Relaxed point defects in AgNa3Y4S2Se6 (R-3m)

Each is one defect in a periodic cell, named by the atoms that it adds and removes. Nearby atoms may have rearranged, and its site needn't be the most stable one. Unless it was free, the lattice is the bulk crystal's, which may come from another functional.

Se in place of one Y atom (Ag4Na12S8Se25Y15, charge -2, atomic moments summing to 0.7 μB), loosely relaxed in r2SCAN:
64
Lattice="-8.1806 -4.7231 6.7785 0 9.4462 6.7785 -8.1806 4.7231 -6.7785" pbc="T T T"
Se -8.179 7.05 -5.06
S -8.179 4.704 -1.979
Na -10.186 3.519 0.017
Na -6.171 3.52 0.016
Na -8.18 6.999 0.03
Na -10.252 10.556 -0.005
Na -6.107 10.557 -0.005
Ag -8.185 14.109 0.02
Ag -8.172 0.155 0.722
Se -10.577 6.025 1.447
Se -5.776 6.028 1.439
Se -10.227 12.952 1.74
Se -6.132 12.953 1.738
Se -10.254 -1.231 1.788
Se -6.099 -1.233 1.788
Se -8.178 2.491 1.847
Se -14.353 5.894 1.769
Se -2.006 5.894 1.77
Se -12.264 9.42 1.815
Se -4.091 9.421 1.815
S -12.275 2.325 1.905
S -4.084 2.325 1.903
S -8.178 9.459 1.899
Y -14.31 1.148 3.357
Y -10.194 1.234 3.379
Y -6.163 1.234 3.38
Y -2.047 1.15 3.357
Y -12.219 4.693 3.358
Y -4.14 4.695 3.357
Y -10.132 8.135 3.366
Y -6.22 8.138 3.366
Y -14.295 8.227 3.398
Y -2.059 8.226 3.397
Y -12.237 11.737 3.403
Y -4.119 11.738 3.397
Y -8.179 11.767 3.384
Se -8.162 6.052 3.573
S -8.177 -0.031 4.82
S -12.242 7.031 4.842
S -4.114 7.033 4.842
Se -12.275 -0.068 4.948
Se -14.346 3.524 4.94
Se -2.016 3.523 4.939
Se -4.08 -0.065 4.951
Se -10.214 10.601 4.984
Se -6.139 10.604 4.983
Se -10.341 3.467 5.069
Se -6.009 3.462 5.078
Se -8.184 7.486 5.504
Ag -12.198 2.296 6.515
Ag -4.172 2.294 6.549
Na -8.181 2.406 6.716
Na -12.235 9.404 6.749
Na -4.121 9.406 6.75
Na -10.24 -1.177 6.761
Na -6.119 -1.177 6.761
Na -10.256 5.8 6.771
Na -6.101 5.803 6.768
S -8.177 4.692 8.737
Y -8.182 -0.021 10.129
Y -8.178 7.05 10.165
Se -8.178 2.323 11.8
Se -10.217 5.867 11.802
Se -6.139 5.867 11.803

Se in place of one Y atom (Ag4Na12S8Se25Y15, charge -4, atomic moments summing to 0.7 μB), loosely relaxed in r2SCAN:
64
Lattice="-8.1806 -4.7231 6.7785 0 9.4462 6.7785 -8.1806 4.7231 -6.7785" pbc="T T T"
Se -10.253 3.523 -5.043
Y -6.167 5.881 -3.424
S -8.212 4.702 -1.993
Na -10.193 3.558 0.034
Na -2.137 3.589 0.019
Na -6.144 10.521 0.022
Na -6.202 3.585 0.052
Na -8.178 6.992 0.053
Ag -12.185 6.977 0.316
Ag -8.246 0.08 0.366
Se -5.522 6.25 1.178
Se -8.193 2.282 1.728
Se -0.038 2.339 1.72
Se -10.303 5.923 1.734
Se -6.177 12.962 1.723
Se -6.133 -1.226 1.849
Se -2.032 5.905 1.814
Se -4.083 9.459 1.815
Se -10.306 -1.236 1.85
S -12.311 2.343 1.896
S -4.155 2.343 1.895
Se -14.408 5.877 1.851
S -8.227 9.393 1.9
Se -12.312 9.457 1.852
Se -7.087 5.359 3.3
Y -10.209 1.242 3.361
Y -6.188 1.248 3.425
Y -2.105 1.191 3.369
Y -12.221 4.712 3.365
Y -0.085 4.697 3.39
Y -4.353 4.752 3.369
Y -6.241 8.014 3.37
Y -10.195 8.178 3.428
Y -2.102 8.231 3.401
Y -8.202 11.742 3.378
Y -4.156 11.741 3.396
Se -12.301 -0.046 4.915
S -8.23 -0.019 4.851
Se -14.377 3.533 4.915
Se -2.062 3.516 4.948
Se -10.124 3.609 4.893
S -12.318 7.052 4.86
S -4.076 7.09 4.897
Se -4.066 -0.078 4.96
Se -6.164 10.626 4.955
Se -2.073 10.615 5.049
Se -10.278 10.675 4.965
Se -0.026 7.059 5.051
Se -5.76 3.19 5.387
Se -8.296 7.576 5.389
Ag -12.01 2.499 6.209
Na -6.271 5.82 6.597
Na -8.2 2.398 6.734
Na -10.213 5.87 6.736
Na -6.147 -1.124 6.763
Na -2.135 5.818 6.76
Na -12.24 9.414 6.765
Na -4.2 9.41 6.758
Ag -0.075 9.397 6.76
S -8.21 4.71 8.755
Y -6.164 3.527 10.186
Y -8.211 7.076 10.175
Y -4.115 7.062 10.181
Se -6.18 5.883 11.84

Na in place of one S atom (Ag4Na13S7Se24Y16, charge +1), loosely relaxed in r2SCAN:
64
Lattice="-8.1806 -4.7231 6.7785 0 9.4462 6.7785 -8.1806 4.7231 -6.7785" pbc="T T T"
Se -10.205 3.559 -5.005
Se -6.161 3.558 -5.006
Se -8.184 7.063 -5.001
Na -8.181 4.724 -0.465
Na -10.691 3.276 0.104
Na -5.672 3.275 0.103
Na -8.182 7.621 0.105
Se -10.232 -1.18 1.728
Se -6.132 -1.181 1.728
Se -8.184 2.403 1.677
Se -14.314 5.898 1.726
Se -10.191 5.884 1.664
Se -6.175 5.884 1.664
Se -2.051 5.897 1.725
Se -12.269 9.453 1.729
Se -4.098 9.454 1.73
S -12.32 2.322 1.965
S -4.045 2.323 1.968
S -8.182 9.517 1.953
Y -14.317 1.184 3.372
Y -10.22 1.173 3.358
Y -6.146 1.174 3.357
Y -2.046 1.183 3.375
Y -12.274 4.736 3.36
Y -8.182 4.729 3.384
Y -4.093 4.738 3.36
Y -10.237 8.265 3.356
Y -6.129 8.263 3.357
Y -8.183 11.811 3.375
S -8.182 -0.003 4.795
S -12.265 7.082 4.783
S -4.101 7.083 4.785
Se -12.262 0.004 4.993
Se -4.104 0.003 4.993
Se -14.307 3.55 4.985
Se -10.228 3.542 4.969
Se -6.136 3.54 4.969
Se -2.056 3.552 4.985
Se -8.184 7.089 4.966
Se -10.225 10.612 4.989
Se -6.138 10.613 4.988
Na -10.135 -1.159 6.709
Na -6.232 -1.158 6.712
Na -8.182 2.381 6.75
Na -10.21 5.895 6.748
Na -6.157 5.893 6.747
Na -14.258 5.976 6.718
Na -2.108 5.977 6.72
Na -12.299 9.359 6.721
Na -4.064 9.359 6.722
Ag -12.242 2.377 6.802
Ag -4.115 2.372 6.789
Ag -8.172 9.405 6.826
S -8.184 4.725 8.671
Y -8.182 0 10.129
Y -10.218 3.546 10.119
Y -6.148 3.548 10.119
Y -12.28 7.093 10.135
Y -8.182 7.076 10.125
Y -4.083 7.091 10.136
Se -8.182 2.359 11.757
Se -10.23 5.901 11.758
Se -6.133 5.902 11.758
Ag -8.172 4.715 13.419

Na in place of one S atom (Ag4Na13S7Se24Y16, charge +3), loosely relaxed in r2SCAN:
64
Lattice="-8.1806 -4.7231 6.7785 0 9.4462 6.7785 -8.1806 4.7231 -6.7785" pbc="T T T"
Se -10.154 3.582 -4.995
Se -6.21 3.583 -4.995
Se -8.182 7.004 -4.993
Na -10.68 3.28 0.046
Na -5.686 3.283 0.045
Na -8.183 4.729 0.012
Na -8.179 7.61 0.047
Ag -8.181 -0.049 0.091
Ag -12.323 7.119 0.103
Ag -4.045 7.117 0.098
Se -10.24 -1.163 1.741
Se -6.126 -1.163 1.742
Se -8.183 2.422 1.688
Se -14.307 5.883 1.744
Se -10.178 5.875 1.686
Se -6.186 5.876 1.686
Se -2.059 5.883 1.746
Se -4.114 9.449 1.746
Se -12.251 9.451 1.747
S -12.215 2.398 1.884
S -4.15 2.397 1.879
S -8.182 9.38 1.889
Y -14.111 1.299 3.161
Y -2.258 1.301 3.161
Y -8.181 11.57 3.162
Y -10.188 1.17 3.387
Y -6.173 1.172 3.386
Y -12.261 4.765 3.389
Y -4.105 4.759 3.39
Y -10.257 8.234 3.389
Y -6.107 8.234 3.391
Y -8.182 4.725 3.514
S -8.182 0.007 4.808
S -12.267 7.082 4.815
S -4.093 7.08 4.812
Se -12.34 0.044 4.956
Se -4.024 0.042 4.959
Se -14.313 3.459 4.957
Se -10.249 3.53 5.002
Se -6.114 3.529 5.004
Se -2.048 3.461 4.958
Se -8.182 7.109 5.005
Se -10.156 10.663 4.958
Se -6.206 10.663 4.956
Na -10.145 -1.132 6.695
Na -6.229 -1.125 6.689
Na -14.235 5.95 6.697
Na -2.124 5.946 6.701
Na -12.271 9.351 6.697
Na -4.092 9.354 6.701
Na -8.182 2.372 6.78
Na -10.218 5.897 6.78
Na -6.143 5.899 6.778
S -8.18 4.724 8.687
Y -8.181 -0.018 10.13
Y -6.155 3.549 10.13
Y -10.208 3.553 10.129
Y -12.287 7.096 10.129
Y -8.184 7.067 10.127
Y -4.077 7.098 10.129
Se -8.183 2.323 11.76
Se -10.255 5.92 11.763
Se -6.109 5.921 11.76
Ag -8.182 4.716 13.281

Na in place of one S atom (Ag4Na13S7Se24Y16, charge +2, atomic moments summing to 0.3 μB), relaxed in r2SCAN:
64
Lattice="-8.1806 -4.7231 6.7785 0 9.4462 6.7785 -8.1806 4.7231 -6.7785" pbc="T T T"
Se -10.181 3.57 -4.994
Se -6.184 3.571 -4.994
Se -8.182 7.032 -4.99
Na -8.182 4.722 -0.208
Ag -8.182 -0.017 0.063
Na -10.698 3.271 0.087
Na -5.667 3.271 0.085
Ag -12.297 7.108 0.062
Ag -4.065 7.101 0.068
Na -8.181 7.624 0.082
Se -10.238 -1.168 1.725
Se -6.127 -1.168 1.725
Se -8.182 2.42 1.677
Se -14.309 5.887 1.726
Se -10.179 5.876 1.668
Se -6.186 5.876 1.668
Se -2.055 5.886 1.726
Se -12.257 9.453 1.728
Se -4.109 9.452 1.728
S -12.289 2.347 1.924
S -4.076 2.347 1.923
S -8.183 9.47 1.917
Y -14.213 1.242 3.289
Y -2.151 1.242 3.288
Y -8.182 11.685 3.286
Y -10.209 1.17 3.368
Y -6.155 1.17 3.367
Y -12.271 4.746 3.37
Y -8.183 4.727 3.45
Y -4.094 4.746 3.369
Y -10.245 8.254 3.366
Y -6.12 8.254 3.366
S -8.182 0.011 4.794
S -12.258 7.078 4.792
S -4.106 7.078 4.791
Se -12.29 0.017 4.98
Se -4.072 0.017 4.98
Se -14.308 3.519 4.977
Se -10.236 3.536 4.987
Se -6.127 3.536 4.986
Se -2.054 3.519 4.976
Se -8.182 7.096 4.985
Se -10.203 10.632 4.978
Se -6.16 10.632 4.977
Na -10.142 -1.161 6.705
Na -6.222 -1.161 6.704
Na -14.261 5.968 6.709
Na -2.106 5.968 6.708
Na -12.298 9.366 6.711
Na -4.068 9.367 6.712
Na -8.182 2.376 6.764
Na -10.213 5.897 6.765
Na -6.15 5.897 6.763
S -8.182 4.723 8.675
Y -8.182 -0.003 10.123
Y -10.219 3.545 10.111
Y -6.144 3.545 10.111
Y -12.276 7.09 10.125
Y -8.183 7.079 10.112
Y -4.087 7.09 10.125
Se -8.182 2.35 11.751
Se -10.236 5.907 11.752
Se -6.128 5.907 11.751
Ag -8.182 4.716 13.405

Na in place of one Se atom (Ag4Na13S8Se23Y16, charge +1), loosely relaxed in r2SCAN:
64
Lattice="-8.1806 -4.7231 6.7785 0 9.4462 6.7785 -8.1806 4.7231 -6.7785" pbc="T T T"
Se -6.2 3.576 -5.051
Y -8.234 2.397 -3.406
Y -8.149 9.456 -3.332
S -8.206 4.779 -1.959
Na -4.645 7.408 -0.277
Na -10.26 3.609 -0.069
Na -6.176 3.596 -0.031
Na -8.233 7.118 -0.022
Na -6.196 10.666 -0.023
Ag -0.163 0.145 0.11
Na -2.282 3.213 0.157
Se -8.197 2.419 1.684
Se -10.281 5.93 1.738
Se -6.209 -1.146 1.771
Se -2.115 -1.145 1.772
S -12.371 2.417 1.84
Se -0.074 2.414 1.768
Se -6.17 5.943 1.756
Se -4.149 9.453 1.756
Se -2.053 5.889 1.858
S -8.228 9.47 1.929
S -4.161 2.382 1.966
Y -10.299 1.22 3.093
Y -14.393 1.227 3.304
Y -12.357 4.768 3.298
Y -8.231 4.769 3.331
Y -4.164 11.835 3.33
Y -8.251 -2.334 3.374
Y -4.16 -2.333 3.4
Y -6.2 1.217 3.377
Y -2.105 1.198 3.422
Y -4.142 4.752 3.412
Y -10.288 8.289 3.377
Y -6.2 8.297 3.403
Y -2.098 8.281 3.415
S -8.288 0.052 4.768
S -12.333 7.073 4.822
S -4.148 7.107 4.846
Se -12.342 0.057 4.933
Se -10.315 3.574 4.93
Se -4.171 0.04 5.014
Se -6.191 3.587 4.983
Se -2.059 3.578 5.025
Se -8.243 7.093 5
Se -10.276 10.652 4.998
Se -6.178 10.671 4.998
Ag -10.193 1.174 6.096
Ag -4.033 2.469 6.731
Na -10.299 5.908 6.747
Na -12.352 9.441 6.707
Ag -8.157 9.444 6.704
Na -6.239 -1.115 6.759
Na -2.094 5.934 6.795
Na -6.169 5.967 6.771
Na -4.169 9.41 6.756
Na -8 2.73 6.936
Se -6.202 1.234 8.541
Se -4.161 4.753 8.549
Se -10.289 8.247 8.463
S -8.247 4.767 8.744
Y -6.188 3.579 10.203
Se -8.222 2.367 11.807
Se -10.306 5.914 11.76
Se -6.22 5.947 11.793

Na in place of one Se atom (Ag4Na13S8Se23Y16, charge +3), loosely relaxed in r2SCAN:
64
Lattice="-8.1806 -4.7231 6.7785 0 9.4462 6.7785 -8.1806 4.7231 -6.7785" pbc="T T T"
Se -8.206 7.169 -4.975
Y -8.258 2.352 -3.376
Y -4.136 2.357 -3.372
S -8.153 4.812 -1.978
Se -6.188 1.232 -1.748
Na -10.202 3.634 -0.12
Na -6.177 3.599 -0.02
Na -8.292 7.113 0.039
Na -6.206 10.72 0.035
Na -4.306 7.211 0.095
Ag -8.177 0.035 0.157
Ag -0.092 0.157 0.174
Na -2.304 3.198 0.172
Se -8.205 2.457 1.7
Se -10.205 5.986 1.685
Se -2.217 6.003 1.749
Se -6.195 12.934 1.691
Se -6.184 -1.153 1.78
Se -2.094 -1.139 1.786
Se -14.4 5.889 1.803
Se -6.199 5.958 1.776
Se -12.332 9.465 1.787
Se -4.165 9.475 1.779
S -12.445 2.463 1.922
S -8.22 9.469 1.922
S -4.149 2.406 1.974
Y -10.3 1.22 3.052
Y -12.16 4.883 3.147
Y -14.396 1.008 3.15
Y -0.247 4.869 3.221
Y -4.157 -2.328 3.422
Y -6.176 1.219 3.353
Y -2.109 1.204 3.424
Y -8.199 4.773 3.408
Y -10.258 8.335 3.405
Y -4.199 4.74 3.459
Y -6.211 8.308 3.451
Y -2.11 8.348 3.463
S -8.247 0.037 4.724
S -12.336 7.019 4.803
S -4.135 7.111 4.845
Se -12.375 0.106 4.928
Se -10.372 3.582 4.926
Se -4.151 0.065 5.03
Se -6.186 3.57 5.024
Se -2.013 3.607 4.986
Se -0.039 7.021 4.989
Se -8.251 7.105 5.03
Se -10.279 10.657 5.031
Ag -10.072 1.106 5.991
Na -6.222 -1.131 6.717
Na -12.337 9.38 6.661
Na -10.295 5.915 6.757
Na -2.115 5.941 6.799
Na -6.136 5.988 6.772
Na -4.164 9.408 6.774
Ag -4.248 2.342 6.906
Na -8.005 2.765 6.954
Se -10.314 8.238 8.477
S -8.25 4.753 8.753
Y -8.232 7.101 10.134
Y -6.189 3.588 10.204
Se -10.273 5.93 11.806
Se -6.221 5.923 11.811

Na in place of one Se atom (Ag4Na13S8Se23Y16, charge -1), loosely relaxed in r2SCAN:
64
Lattice="-8.1806 -4.7231 6.7785 0 9.4462 6.7785 -8.1806 4.7231 -6.7785" pbc="T T T"
Se -10.218 3.53 -5.054
Se -6.166 3.682 -4.969
Se -8.157 7.077 -5.013
Y -8.174 2.371 -3.397
Y -6.122 6.01 -3.286
S -8.207 4.726 -1.934
Na -5.938 8.151 -0.223
Na -8.555 6.759 -0.055
Na -12.27 0.087 0.03
Na -14.301 3.54 0.011
Na -10.302 3.496 0.034
Na -6.135 3.54 0.009
Na -10.213 10.601 -0.026
Se -10.228 -1.171 1.728
Se -6.137 -1.173 1.739
Se -8.182 2.364 1.731
Se -14.276 5.933 1.714
Se -6.157 5.969 1.708
Se -12.27 9.453 1.743
Se -4.165 9.452 1.707
Se -10.356 5.873 1.812
Se -2.023 5.889 1.752
S -4.105 2.37 1.906
S -8.17 9.436 1.894
S -12.276 2.363 1.986
Y -2.046 1.187 3.335
Y -8.192 4.755 3.309
Y -10.207 1.186 3.39
Y -6.145 1.19 3.37
Y -16.279 4.698 3.366
Y -4.106 4.731 3.353
Y -10.248 8.256 3.369
Y -6.157 8.285 3.443
Y -12.39 4.668 3.481
S -8.175 -0.012 4.835
S -4.101 7.082 4.816
S -12.298 7.084 4.863
Se -12.261 -0.1 4.984
Se -4.083 -0.013 4.978
Se -2.023 3.544 4.958
Se -10.141 3.585 4.97
Se -6.144 3.569 4.983
Se -8.207 7.081 5.008
Se -10.237 10.631 4.994
Se -6.146 10.646 5.018
Ag -11.603 1.988 6.379
Ag -4.174 2.373 6.581
Ag -8.274 -4.581 6.688
Na -14.255 6.387 6.73
Na -10.194 -1.231 6.768
Na -8.128 2.369 6.759
Na -10.225 5.905 6.779
Na -6.145 5.903 6.762
Ag -8.169 9.431 6.754
Na -4.088 9.439 6.755
S -8.201 4.731 8.683
Y -10.251 3.546 10.106
Y -6.139 3.535 10.127
Y -12.308 7.078 10.102
Y -8.185 7.089 10.141
Y -4.093 7.08 10.13
Se -8.202 2.342 11.738
Se -10.244 5.889 11.75
Se -6.144 5.898 11.766

Na in place of one Se atom (Ag4Na13S8Se23Y16, charge +2, atomic moments summing to 0.3 μB), loosely relaxed in r2SCAN:
64
Lattice="-8.1806 -4.7231 6.7785 0 9.4462 6.7785 -8.1806 4.7231 -6.7785" pbc="T T T"
Se -6.203 3.558 -5.062
Y -8.248 2.382 -3.395
Y -4.153 2.387 -3.423
S -8.188 4.797 -1.967
Na -10.256 3.609 -0.085
Na -4.419 7.277 -0.053
Na -6.176 3.595 -0.027
Na -8.271 7.089 0.015
Na -6.199 10.714 0.007
Ag -0.145 0.135 0.107
Na -2.304 3.203 0.166
Se -8.203 2.432 1.686
Se -10.27 5.944 1.721
Se -6.208 -1.146 1.765
Se -2.106 -1.139 1.772
Se -0.064 2.425 1.771
Se -6.189 5.945 1.765
Se -2.128 5.939 1.808
Se -4.163 9.471 1.766
S -12.403 2.435 1.863
S -8.228 9.47 1.925
S -4.161 2.396 1.974
Y -10.299 1.218 3.072
Y -14.398 1.133 3.236
Y -12.278 4.818 3.233
Y -0.09 4.797 3.33
Y -8.246 -2.338 3.361
Y -4.165 -2.329 3.393
Y -6.193 1.214 3.362
Y -2.114 1.198 3.421
Y -8.23 4.763 3.355
Y -4.167 4.751 3.434
Y -10.282 8.306 3.386
Y -6.21 8.302 3.422
Y -2.109 8.308 3.436
S -8.264 0.04 4.745
S -12.34 7.05 4.816
Se -12.353 0.086 4.932
Se -10.344 3.569 4.928
S -4.151 7.11 4.851
Se -4.168 0.046 5.016
Se -6.197 3.58 4.994
Se -2.034 3.592 5.01
Se -8.253 7.092 5.007
Se -0.046 7.06 5.011
Se -10.283 10.656 5.006
Se -6.182 10.679 5.006
Ag -10.111 1.128 6.048
Na -6.236 -1.119 6.738
Ag -4.022 2.474 6.707
Na -10.3 5.908 6.75
Na -12.349 9.437 6.694
Ag -8.167 9.445 6.705
Na -2.111 5.944 6.8
Na -6.17 5.969 6.774
Na -4.171 9.413 6.764
Na -7.999 2.752 6.948
Se -6.209 1.212 8.548
Se -4.164 4.741 8.55
Se -10.302 8.244 8.463
S -8.257 4.762 8.752
Y -6.194 3.581 10.202
Se -10.3 5.926 11.775
Se -6.221 5.94 11.795

Na in place of one Y atom (Ag4Na13S8Se24Y15, charge -2), relaxed in r2SCAN:
64
Lattice="-8.1806 -4.7231 6.7785 0 9.4462 6.7785 -8.1806 4.7231 -6.7785" pbc="T T T"
Se -10.221 3.543 -5.032
Se -6.138 3.545 -5.034
Se -8.177 7.082 -5.038
S -8.179 4.72 -1.956
Na -4.111 0.003 -0.005
Na -14.292 3.567 -0.005
Na -10.186 3.565 0.031
Na -6.162 3.56 0.034
Na -2.062 3.564 -0.004
Na -8.179 7.05 0.035
Se -8.179 2.23 1.688
Se -10.34 5.971 1.689
Se -6.022 5.969 1.692
Se -10.24 -1.206 1.792
Se -6.116 -1.206 1.789
Se -14.343 5.904 1.794
Se -2.015 5.904 1.794
Se -12.284 9.472 1.793
Se -4.073 9.472 1.794
S -12.275 2.357 1.924
S -4.083 2.356 1.922
S -8.179 9.451 1.924
Y -8.176 -2.356 3.383
Y -14.313 1.184 3.382
Y -10.197 1.224 3.385
Y -6.161 1.221 3.384
Y -2.042 1.185 3.38
Y -12.222 4.723 3.385
Na -8.18 4.721 3.39
Y -4.133 4.723 3.384
Y -10.201 8.222 3.386
Y -6.156 8.223 3.386
Y -14.308 8.266 3.389
Y -2.049 8.263 3.39
Y -8.177 11.801 3.385
S -8.178 -0.01 4.848
S -12.276 7.087 4.852
S -4.083 7.085 4.853
Se -12.285 -0.026 4.976
Se -4.07 -0.025 4.974
Se -14.34 3.542 4.978
Se -2.017 3.542 4.978
Se -10.237 10.653 4.979
Se -6.118 10.652 4.98
Se -10.34 3.476 5.082
Se -6.017 3.474 5.079
Se -8.178 7.213 5.079
Na -8.178 2.4 6.737
Na -10.193 5.885 6.74
Na -6.155 5.885 6.736
Ag -12.271 2.361 6.775
Ag -4.088 2.36 6.774
Na -14.298 5.879 6.777
Na -2.059 5.879 6.774
Na -12.242 9.447 6.774
Ag -8.18 9.444 6.78
Ag 0 9.445 6.776
S -8.181 4.72 8.73
Y -8.179 -0.005 10.164
Y -12.269 7.083 10.164
Y -4.091 7.081 10.165
Se -8.178 2.363 11.803
Se -10.216 5.901 11.803
Se -6.14 5.9 11.806

Ag in place of one S atom (Ag5Na12S7Se24Y16, charge +1), relaxed in r2SCAN:
64
Lattice="-8.1806 -4.7231 6.7785 0 9.4462 6.7785 -8.1806 4.7231 -6.7785" pbc="T T T"
Se -10.204 3.557 -4.988
Se -6.162 3.559 -4.988
Se -8.181 7.061 -4.982
Y -12.264 2.369 -3.383
Y -4.101 2.371 -3.381
Ag -8.184 4.732 -1.624
Ag -8.165 -0.024 0.068
Na -10.421 3.429 0.125
Na -5.942 3.43 0.128
Ag -4.102 7.121 0.056
Na -8.182 7.314 0.13
Se -10.222 5.9 1.743
Se -6.146 5.899 1.746
Se -10.233 -1.177 1.776
Se -6.132 -1.179 1.775
Se -8.183 2.367 1.758
Se -14.316 5.897 1.773
Se -2.051 5.898 1.771
Se -12.266 9.455 1.776
Se -4.098 9.456 1.776
S -12.248 2.371 1.921
S -4.119 2.369 1.923
S -8.184 9.428 1.915
Y -14.208 1.243 3.3
Y -2.154 1.243 3.299
Y -8.181 11.688 3.3
Y -10.205 1.175 3.408
Y -6.163 1.173 3.407
Y -8.186 4.729 3.393
Y -0.004 4.721 3.392
Y -12.261 4.752 3.406
Y -4.101 4.752 3.406
Y -10.246 8.242 3.403
Y -6.121 8.246 3.403
S -12.274 7.086 4.844
S -4.093 7.087 4.843
S -8.183 -0.007 4.85
Se -12.294 0.017 5.011
Se -4.069 0.016 5.011
Se -14.311 3.518 5.004
Se -10.227 3.543 5.015
Se -6.138 3.543 5.014
Se -2.053 3.517 5.005
Se -8.182 7.086 5.012
Se -10.198 10.632 5.004
Se -6.165 10.633 5.006
Na -10.192 -1.154 6.748
Na -6.17 -1.154 6.748
Na -8.183 2.37 6.792
Ag -4.114 2.383 6.819
Na -14.281 5.923 6.751
Na -10.218 5.901 6.79
Na -6.149 5.898 6.792
Na -2.085 5.924 6.752
Na -12.264 9.407 6.754
Na -4.097 9.405 6.754
S -8.184 4.725 8.722
Y -10.218 3.546 10.164
Y -6.147 3.547 10.164
Y -8.182 7.077 10.169
Se -8.182 2.354 11.798
Se -10.235 5.906 11.798
Se -6.127 5.906 11.798
Ag -8.17 4.728 13.461

Ag in place of one S atom (Ag5Na12S7Se24Y16, charge -1), relaxed in r2SCAN:
64
Lattice="-8.1806 -4.7231 6.7785 0 9.4462 6.7785 -8.1806 4.7231 -6.7785" pbc="T T T"
Se -10.198 3.554 -4.978
Se -6.168 3.554 -4.978
Y -12.253 2.359 -3.378
Y -4.109 2.361 -3.378
Y -8.18 9.408 -3.365
Ag -8.18 4.709 -1.676
Ag -8.17 -0.009 0.025
Ag -12.278 7.081 0.02
Ag -4.077 7.084 0.032
Na -10.389 3.408 0.094
Na -5.971 3.411 0.097
Na -8.181 7.304 0.079
Se -8.183 2.362 1.727
Se -10.213 5.89 1.719
Se -6.153 5.891 1.719
Se -12.272 9.442 1.748
Se -4.096 9.444 1.748
Se -10.242 -1.18 1.772
Se -6.124 -1.182 1.771
Se -14.335 5.909 1.769
Se -2.03 5.909 1.769
S -12.267 2.377 1.908
S -4.097 2.376 1.91
S -8.181 9.435 1.906
Y -14.272 1.258 3.318
Y -2.093 1.252 3.322
Y -8.188 11.68 3.346
Y -10.211 1.183 3.385
Y -6.153 1.184 3.383
Y -12.269 4.747 3.364
Y -8.181 4.733 3.376
Y -4.101 4.746 3.361
Y -10.223 8.231 3.383
Y -6.142 8.229 3.385
Y -2.048 8.269 3.387
S -8.183 -0.003 4.832
S -12.279 7.086 4.838
S -4.087 7.085 4.837
Se -12.3 0.023 5.003
Se -4.07 0.02 5.006
Se -10.225 3.546 4.996
Se -6.139 3.545 4.997
Se -14.28 3.562 5.013
Se -2.084 3.562 5.014
Se -8.183 7.083 5.036
Se -10.246 10.587 5.005
Se -6.123 10.592 5.003
Na -10.214 -1.137 6.737
Na -6.153 -1.137 6.739
Na -8.182 2.367 6.771
Na -14.279 5.931 6.752
Na -10.236 5.901 6.775
Na -6.129 5.9 6.774
Na -2.084 5.93 6.754
Na -12.281 9.398 6.758
Na -4.082 9.4 6.757
Se -8.184 -2.342 8.47
S -8.183 4.729 8.718
Y -6.138 3.543 10.166
Y -8.184 7.083 10.162
Se -8.184 2.364 11.807
Se -10.233 5.908 11.789
Se -6.13 5.909 11.789
Ag -8.171 4.737 13.524

Ag in place of one Se atom (Ag5Na12S8Se23Y16, charge +3), loosely relaxed in r2SCAN:
64
Lattice="-8.1806 -4.7231 6.7785 0 9.4462 6.7785 -8.1806 4.7231 -6.7785" pbc="T T T"
Se -10.237 3.55 -5.017
Se -8.199 7.126 -5.006
Y -6.303 5.601 -3.651
S -8.189 4.733 -1.981
Se -4.226 4.704 -1.756
Na -10.14 3.603 -0.09
Ag -0.073 0.098 0
Na -6.192 3.48 0.017
Na -2.115 3.52 -0.016
Na -8.2 7.061 -0.04
Na -6.162 10.631 -0.021
Ag -8.197 0.028 0.196
Ag -4.152 7.124 0.805
Se -10.121 6.001 1.642
Se -6.175 12.852 1.636
Se -6.209 5.871 1.741
Se -2.049 5.911 1.704
Se -4.102 9.533 1.742
Se -10.283 -1.15 1.79
Se -6.161 -1.163 1.77
Se -8.238 2.401 1.796
Se -14.366 5.897 1.776
Se -12.282 9.458 1.761
S -4.123 2.384 1.945
S -8.165 9.432 1.873
S -12.459 2.472 2.206
Y -12.099 5.019 3.131
Y -8.185 -2.352 3.385
Y -4.115 -2.339 3.404
Y -10.185 1.154 3.386
Y -6.145 1.184 3.394
Y -2.109 1.183 3.377
Y -4.117 4.695 3.413
Y -8.169 4.762 3.412
Y -6.171 8.283 3.408
Y -10.196 8.35 3.372
Y -8.24 11.737 3.369
Y -4.12 11.785 3.41
S -12.286 7.085 4.803
S -4.095 7.088 4.784
S -8.223 0.02 4.851
Ag -12.608 2.547 4.898
Se -4.106 0.029 5.043
Se -6.157 3.564 5.021
Se -1.974 3.565 4.988
Se -10.281 3.662 5.022
Se -8.198 7.115 5.004
Se -10.24 10.634 5.033
Se -6.169 10.624 5.002
Na -6.209 -1.139 6.728
Na -12.278 9.322 6.677
Na -8.195 2.445 6.766
Ag -4.211 2.414 6.846
Na -2.091 5.928 6.755
Na -10.196 5.976 6.797
Na -6.128 5.953 6.758
Na -4.126 9.428 6.779
S -8.214 4.737 8.722
Y -8.353 0.099 10.021
Y -10.215 3.579 10.198
Y -6.167 3.592 10.158
Se -8.165 2.288 11.763
Se -10.253 5.916 11.799
Se -6.163 5.908 11.819
